Relaxed surfaces of TaV5C4 (C2/m)

Miller indices refer to the conventional cell with roughly a = 12.9 Å, b = 3.0 Å, c = 5.9 Å, beta = 105.8°. A slab's termination, or an adsorbate's site, needn't be the most stable one. Unless it was free, the lattice is the bulk crystal's, which may come from another functional.

A (100) slab (12 C, 3 Ta and 15 V atoms), relaxed in r2SCAN with the first 12 atoms held:
30
Lattice="2.9591 0 0 0 5.93 0 0 0 31.4471" pbc="T T F"
V 1.48 3.839 11.672
C 1.48 0.809 13.613
Ta 0 2.386 13.704
V 0 5.351 13.704
C 1.48 3.963 13.796
V 1.48 0.933 15.737
V 1.48 3.727 15.836
C 0 2.337 15.853
C 1.48 0.663 17.718
V 0 5.202 17.735
V 0 2.067 17.834
C 0 4.967 19.775
C 0 2.52 7.513
Ta 1.48 4.091 7.629
C 0 5.654 7.642
V 1.48 1.139 7.947
V 0 2.652 9.63
C 1.48 4.075 9.684
V 0 5.475 9.733
V 1.48 1.037 11.538
C 0 2.43 11.576
Ta 1.48 0.608 19.872
C 0 2.188 19.92
V 1.48 3.579 19.896
V 0 5.071 21.901
C 1.48 0.579 22.012
V 0 1.998 21.954
V 1.48 3.552 23.576
V 1.48 0.252 23.884
C 0 4.838 24.033

A (11-2) slab (20 C, 5 Ta and 25 V atoms), relaxed in r2SCAN:
50
Lattice="6.5809 0 0 2.9274 7.8499 0 0 0 23.4498" pbc="T T F"
C 4.531 0.714 7.434
C 7.276 2.081 7.353
C 2.219 5.769 7.434
C 4.962 7.107 7.493
Ta 9.49 7.806 7.56
V 2.595 1.167 7.709
V 5.317 2.535 7.664
V 1.486 3.973 7.711
V 6.898 6.626 7.798
V 4.218 5.311 7.87
V 4.602 0.705 9.57
C 5.224 2.675 9.621
C 7.938 4.022 9.575
V 4.863 7.197 9.629
C 2.686 1.245 9.704
Ta 7.245 1.958 9.665
V 3.303 3.201 9.735
V 5.942 4.582 9.673
V 8.732 5.912 9.655
C 9.48 7.777 9.653
V 5.282 2.724 11.64
C 8.591 6.024 11.647
V 6.448 0.041 11.725
V 2.64 1.334 11.701
Ta 7.911 3.966 11.725
C 5.883 4.692 11.683
V 6.602 6.597 11.748
C 7.232 1.907 11.803
C 3.359 3.24 11.767
V 3.96 5.207 11.81
V 5.939 4.73 13.715
C 6.556 6.686 13.746
C 6.343 0.154 13.797
V 4.379 0.734 13.821
V 7.091 2.02 13.795
V 3.3 3.349 13.777
C 4.018 5.256 13.829
Ta 8.578 5.973 13.785
C 7.885 3.909 13.875
V 4.64 7.226 13.879
V 5.024 2.62 15.58
V 2.344 1.305 15.651
V 7.756 3.959 15.739
V 6.647 6.764 15.741
V 3.925 5.397 15.786
Ta 6.333 0.125 15.89
C 4.28 0.824 15.957
C 7.023 2.162 16.016
C 4.711 7.217 16.016
C 8.547 5.85 16.097

A (001) slab (24 C, 6 Ta and 30 V atoms), relaxed in r2SCAN:
60
Lattice="5.9181 0 0 1.4795 6.4124 0 0 0 31.9973" pbc="T T F"
V 5.908 0.668 7.687
V 1.406 3.23 8.484
V 4.512 3.23 8.495
C 1.467 1.211 8.679
C 4.444 1.21 8.689
V 2.932 5.683 9.504
V 5.934 5.678 9.518
C 2.952 3.677 9.672
C 5.921 3.683 9.771
Ta 2.954 1.583 10.251
Ta 5.917 1.598 10.386
C 1.479 5.919 10.891
C 4.433 5.93 10.869
V 1.495 3.939 11.136
V 4.416 3.939 11.121
C 1.489 1.945 11.844
C 4.425 1.949 11.842
V 2.977 6.342 12.194
V 5.893 6.344 12.194
V 2.958 2.446 13.12
V 5.916 2.443 13.157
V 1.477 4.951 14.127
V 4.441 4.959 14.127
C 1.478 2.93 14.455
C 4.439 2.931 14.454
V 1.48 0.923 15.162
V 4.439 0.924 15.161
C 2.959 5.358 15.454
C 5.918 5.358 15.458
Ta 2.96 3.276 15.992
Ta 5.918 3.279 16.006
C 2.959 1.198 16.539
C 5.919 1.197 16.543
V 1.479 5.632 16.836
V 4.438 5.631 16.837
C 1.481 3.625 17.542
C 4.439 3.624 17.543
V 1.482 1.604 17.87
V 4.436 1.596 17.871
V 2.962 4.112 18.84
V 5.919 4.109 18.877
V 2.984 0.211 19.803
V 5.901 0.213 19.804
C 1.47 4.61 20.153
C 4.453 4.606 20.156
V 1.464 2.616 20.861
V 4.462 2.616 20.876
C 1.48 0.636 21.106
C 4.445 0.625 21.128
Ta 2.96 4.957 21.612
Ta 5.923 4.972 21.747
C 2.956 2.872 22.227
C 5.925 2.878 22.325
V 2.943 0.877 22.479
V 5.945 0.873 22.493
C 1.492 5.344 23.318
C 4.434 5.345 23.308
V 1.553 3.325 23.513
V 4.366 3.325 23.502
V 2.969 5.887 24.31

A (11-1) slab (32 C, 8 Ta and 40 V atoms), relaxed in r2SCAN:
80
Lattice="6.6273 0 0 2.1349 12.3714 0 0 0 25.4516" pbc="T T F"
V 6.25 12.241 7.68
C 8.022 12.17 8.019
C 3.655 5.898 8.124
V 3.761 3.933 8.338
C 5.71 3.793 8.51
V 8.066 10.058 8.537
C 3.403 9.94 8.568
V 5.873 1.818 8.651
V 3.567 7.885 8.698
Ta 5.626 5.924 8.823
Ta 3.356 12.113 8.789
C 1.243 1.919 8.899
C 5.594 8.063 8.923
V 0.919 3.86 9.339
C 1.074 5.938 9.322
V 5.284 9.991 9.261
C 5.472 12.129 9.357
V 3.078 1.787 9.657
V 7.444 7.889 9.708
V 2.993 5.787 10.051
V 7.431 11.989 10.115
V 5.095 3.68 10.563
V 2.858 9.854 10.634
C 2.72 11.914 10.748
C 4.931 5.706 10.786
V 0.614 1.626 10.954
V 4.955 7.791 10.966
C 4.807 9.767 11.226
C 7.031 3.58 11.254
Ta 4.786 11.912 11.381
Ta 6.979 5.708 11.463
C 2.595 1.689 11.6
C 6.94 7.842 11.639
V 2.35 3.648 11.915
V 6.741 9.808 11.867
C 2.441 5.731 12.023
C 6.852 11.938 12.013
V 4.51 1.622 12.284
V 2.249 7.749 12.283
V 2.147 11.821 12.7
V 4.348 5.596 12.751
V 6.477 3.423 13.168
V 4.245 9.668 13.168
C 6.27 5.479 13.439
C 4.053 11.686 13.428
V 2.01 1.398 13.536
V 6.381 7.609 13.584
C 6.182 9.575 13.813
C 1.765 3.357 13.851
Ta 6.143 11.709 13.989
Ta 1.709 5.505 14.07
C 3.956 1.466 14.198
C 1.688 7.65 14.225
V 3.746 3.42 14.498
V 8.167 9.627 14.486
C 3.775 5.503 14.703
C 8.191 11.711 14.666
V 3.637 7.563 14.818
V 5.893 1.366 14.889
V 5.691 5.428 15.337
V 3.502 11.63 15.4
V 5.678 9.528 15.743
V 1.282 3.259 15.794
V 3.441 1.185 16.112
C 1.023 5.288 16.095
C 5.421 11.479 16.13
V 7.838 7.426 16.19
C 7.528 9.354 16.529
C 3.117 3.127 16.553
Ta 7.496 11.493 16.629
Ta 3.139 5.304 16.663
V 5.115 3.228 16.8
V 2.928 9.532 16.753
C 5.278 1.253 16.941
V 5.057 7.359 16.915
C 3.092 7.477 16.884
V 0.599 1.113 17.113
C 2.84 11.519 17.328
C 5.1 5.247 17.433
V 6.872 5.176 17.771
